Relaxed point defects in InAg3Sb2S6 (R3)

Each is one defect in a periodic cell, named by the atoms that it adds and removes. Nearby atoms may have rearranged, and its site needn't be the most stable one. Unless it was free, the lattice is the bulk crystal's, which may come from another functional.

Pd in place of one Ag atom (Ag11In4PdS24Sb8, charge +1), loosely relaxed in r2SCAN+rVV10:
48
Lattice="-6.8929 -3.9796 7.389 0 7.9593 7.389 -6.8929 3.9796 -7.389" pbc="T T T"
In -6.937 3.959 -7.322
Ag -6.947 2.154 -3.646
Pd -5.407 4.987 -3.463
S -7.098 5.806 -2.147
S -7.854 2.029 -1.458
S -4.666 4.073 -1.516
Sb -6.871 3.983 -0.233
In -6.94 0.035 0.038
In -3.434 5.968 0.029
Sb -3.461 1.989 0.13
Sb -6.912 7.881 0.221
Sb -10.436 2 0.322
S -2.3 0.218 1.472
S -5.636 1.894 1.451
S -2.514 3.928 1.472
S -5.555 6.206 1.542
S -6.145 9.87 1.54
S -9.074 0.286 1.568
S -9.541 3.999 1.576
S -9.068 7.561 1.55
S -12.57 1.667 1.676
Ag -1.67 1.125 3.559
Ag -7.049 -1.999 3.71
Ag -5.127 1.363 3.736
Ag -3.258 3.769 3.711
Ag -10.529 3.998 3.737
Ag -8.807 6.743 3.748
Ag -5.056 7.037 3.695
Ag -8.635 1.001 3.756
Ag -12.128 6.972 3.814
S -7.785 -1.981 5.948
S -4.693 0.339 5.856
S -8.176 1.76 5.933
S -4.176 3.88 5.878
S -1.307 6.234 5.905
S -4.759 7.684 5.942
S -11.267 4.003 5.987
S -8.284 6.234 5.995
S -11.668 7.733 5.993
Sb -6.882 0.009 7.227
Sb -3.437 5.924 7.211
Sb -10.413 5.983 7.335
In -3.723 1.987 7.623
Sb -6.92 4.078 7.586
S -9.032 3.763 8.898
S -5.797 2.276 9.029
S -6.069 6.031 8.951
Ag -8.571 3.111 11.123

Pd in place of one Ag atom (Ag11In4PdS24Sb8, charge +3), loosely relaxed in r2SCAN+rVV10:
48
Lattice="-6.8929 -3.9796 7.389 0 7.9593 7.389 -6.8929 3.9796 -7.389" pbc="T T T"
S -5.444 3.713 -4.853
Ag -7.633 3.161 -3.667
S -7.97 2.038 -1.495
S -4.555 3.886 -1.35
S -7.991 5.928 -1.405
Sb -10.178 2.15 -0.05
Sb -6.743 3.85 -0.001
Sb -6.822 7.64 0.065
Sb -3.374 1.85 0.27
S -9.066 0.176 1.347
S -5.642 1.671 1.431
S -9.339 3.982 1.427
S -5.541 5.963 1.48
S -8.945 7.641 1.51
S -1.913 0.115 1.594
S -2.397 3.763 1.625
S -12.49 1.729 2.021
Ag -1.073 2.173 3.434
Ag -10.273 3.73 3.586
Ag -1.854 6.717 3.626
Ag -9.02 0.703 3.746
Ag -5.162 1.229 3.709
Ag -3.468 3.915 3.735
Ag -8.94 6.709 3.704
Ag -5.11 6.682 3.688
Ag -12.073 6.771 3.83
Pd -11.868 1.274 4.241
S -11.444 3.227 5.581
S -7.881 -1.918 5.76
S -4.611 0.286 5.816
S -8.078 1.579 5.834
S -1.401 5.93 5.802
S -4.756 7.624 5.833
S -4.402 3.934 5.907
S -8.514 6.134 5.976
S -11.802 7.701 6.051
In -0.37 7.898 6.971
Sb -6.766 -0.056 7.132
In -6.885 7.798 7.239
Sb -3.517 5.865 7.257
In -10.205 1.85 7.398
In -3.446 2.049 7.431
Sb -6.938 3.892 7.575
Sb -10.409 6.246 7.584
S -6.062 5.9 8.832
S -5.607 2.195 8.935
S -9.099 3.663 8.879
Ag -6.978 5.976 10.986

Pd in place of one Ag atom (Ag11In4PdS24Sb8, charge -1), loosely relaxed in r2SCAN+rVV10:
48
Lattice="-6.8929 -3.9796 7.389 0 7.9593 7.389 -6.8929 3.9796 -7.389" pbc="T T T"
Ag -8.051 5.103 -3.754
Ag -6.523 2.458 -3.613
S -7.684 2.031 -1.556
S -4.808 4.343 -1.537
S -8.238 5.7 -1.44
Sb -6.912 3.986 -0.161
In -13.776 0.012 0.009
In -6.896 0.029 -0.031
In -3.496 5.995 0.014
In -10.36 5.966 0.069
Sb -10.317 2.014 0.165
Sb -3.444 2.021 0.243
Sb -6.91 7.93 0.222
S -9.016 0.294 1.473
S -12.419 1.687 1.525
S -5.576 1.7 1.536
S -6.043 9.944 1.492
S -2.087 0.356 1.558
S -9.512 3.961 1.568
S -2.653 4.008 1.574
S -5.616 6.243 1.575
S -9.057 7.681 1.573
Ag -6.923 -1.895 3.687
Ag -5.293 0.927 3.733
Pd -12.071 1.061 3.701
Ag -10.591 3.657 3.684
Ag -8.782 6.725 3.71
Ag -12.013 6.897 3.73
Ag -1.808 6.907 3.731
Ag -5.053 6.951 3.743
Ag -9.121 0.964 3.779
Ag -3.501 4.098 3.766
S -7.762 -1.977 5.885
S -4.819 0.29 5.944
S -8.264 1.701 5.899
S -11.254 4.022 5.948
S -8.214 6.197 5.935
S -1.318 6.216 5.927
S -11.627 7.718 5.899
S -4.701 7.712 5.94
S -4.312 4.033 5.978
Sb -6.945 -0.009 7.249
Sb -10.375 5.997 7.281
Sb -3.431 5.998 7.307
Sb -6.933 3.968 7.59
S -5.629 2.229 8.93
S -9.058 3.724 8.933
S -6.068 5.958 8.885

Pd in place of one Ag atom (Ag11In4PdS24Sb8, atomic moments summing to 0.8 μB), relaxed in r2SCAN+rVV10:
48
Lattice="-6.8929 -3.9796 7.389 0 7.9593 7.389 -6.8929 3.9796 -7.389" pbc="T T T"
In -6.889 3.998 -7.363
Ag -8.156 5.113 -3.707
Ag -6.566 2.451 -3.574
S -7.742 2.044 -1.518
S -4.793 4.298 -1.546
S -8.168 5.766 -1.42
Sb -6.899 3.995 -0.137
In -6.905 0.02 -0.023
In -3.487 5.989 0.003
Sb -10.346 2.003 0.146
In -10.353 5.974 0.064
Sb -3.451 2.018 0.252
Sb -6.907 7.978 0.259
S -9.086 0.231 1.454
S -12.45 1.738 1.536
S -5.597 1.697 1.535
S -9.464 3.947 1.525
S -6.016 9.995 1.546
S -2.099 0.354 1.586
S -2.655 4.01 1.569
S -5.619 6.243 1.556
S -9.056 7.7 1.572
Ag -6.891 -1.965 3.7
Ag -9.083 0.916 3.744
Ag -5.266 0.919 3.721
Pd -12.068 1.055 3.702
Ag -10.536 3.665 3.65
Ag -8.755 6.789 3.72
Ag -12.009 6.928 3.729
Ag -5.067 6.92 3.742
Ag -1.805 6.918 3.739
Ag -3.502 4.123 3.765
S -7.753 -1.981 5.891
S -4.793 0.292 5.933
S -8.26 1.693 5.86
S -11.263 3.979 5.889
S -8.21 6.191 5.928
S -1.324 6.234 5.945
S -11.623 7.71 5.915
S -4.721 7.719 5.931
S -4.308 4.038 5.981
Sb -6.939 0.003 7.224
Sb -10.368 5.959 7.249
Sb -3.45 6.012 7.301
Sb -6.924 3.952 7.595
S -5.613 2.225 8.935
S -9.059 3.704 8.926
S -6.073 5.948 8.881

Pd in place of one Ag atom (Ag11In4PdS24Sb8, charge +2, atomic moments summing to 0.8 μB), loosely relaxed in r2SCAN+rVV10:
48
Lattice="-6.8929 -3.9796 7.389 0 7.9593 7.389 -6.8929 3.9796 -7.389" pbc="T T T"
S -5.243 3.604 -4.877
Ag -7.381 3.02 -3.724
S -7.853 2.034 -1.532
S -7.995 5.919 -1.407
S -4.589 3.868 -1.346
In -0.275 0.131 -0.191
Sb -10.256 2.054 -0.086
Sb -6.756 3.818 -0.025
In -10.327 6.024 0.042
Sb -6.808 7.651 0.043
Sb -3.448 1.914 0.252
S -9.054 0.178 1.316
S -5.697 1.655 1.435
S -9.434 3.904 1.391
S -5.535 6.014 1.48
S -8.937 7.623 1.515
S -12.485 1.531 1.647
S -2.431 3.818 1.593
S -1.964 0.13 1.732
Ag -1.232 1.878 3.476
Ag -7.033 -1.801 3.61
Ag -10.377 3.728 3.553
Ag -9.148 0.767 3.742
Ag -5.245 1.058 3.673
Ag -8.905 6.689 3.7
Ag -5.047 6.75 3.667
Ag -1.808 6.785 3.7
Ag -3.36 3.947 3.761
Ag -12.046 6.6 3.869
Pd -11.937 1.349 4.187
S -11.483 3.301 5.603
S -7.902 -1.863 5.799
S -4.664 0.304 5.83
S -8.135 1.627 5.843
S -4.72 7.636 5.837
S -4.325 3.983 5.92
S -1.327 6.102 5.915
S -8.48 6.097 5.962
S -11.805 7.631 6.036
Sb -6.812 0.001 7.158
In -6.891 7.808 7.185
Sb -3.456 5.916 7.282
In -10.25 1.865 7.391
Sb -6.931 3.92 7.624
Sb -10.415 6.225 7.571
S -5.587 2.203 8.939
S -9.074 3.651 8.913
S -6.085 5.949 8.858
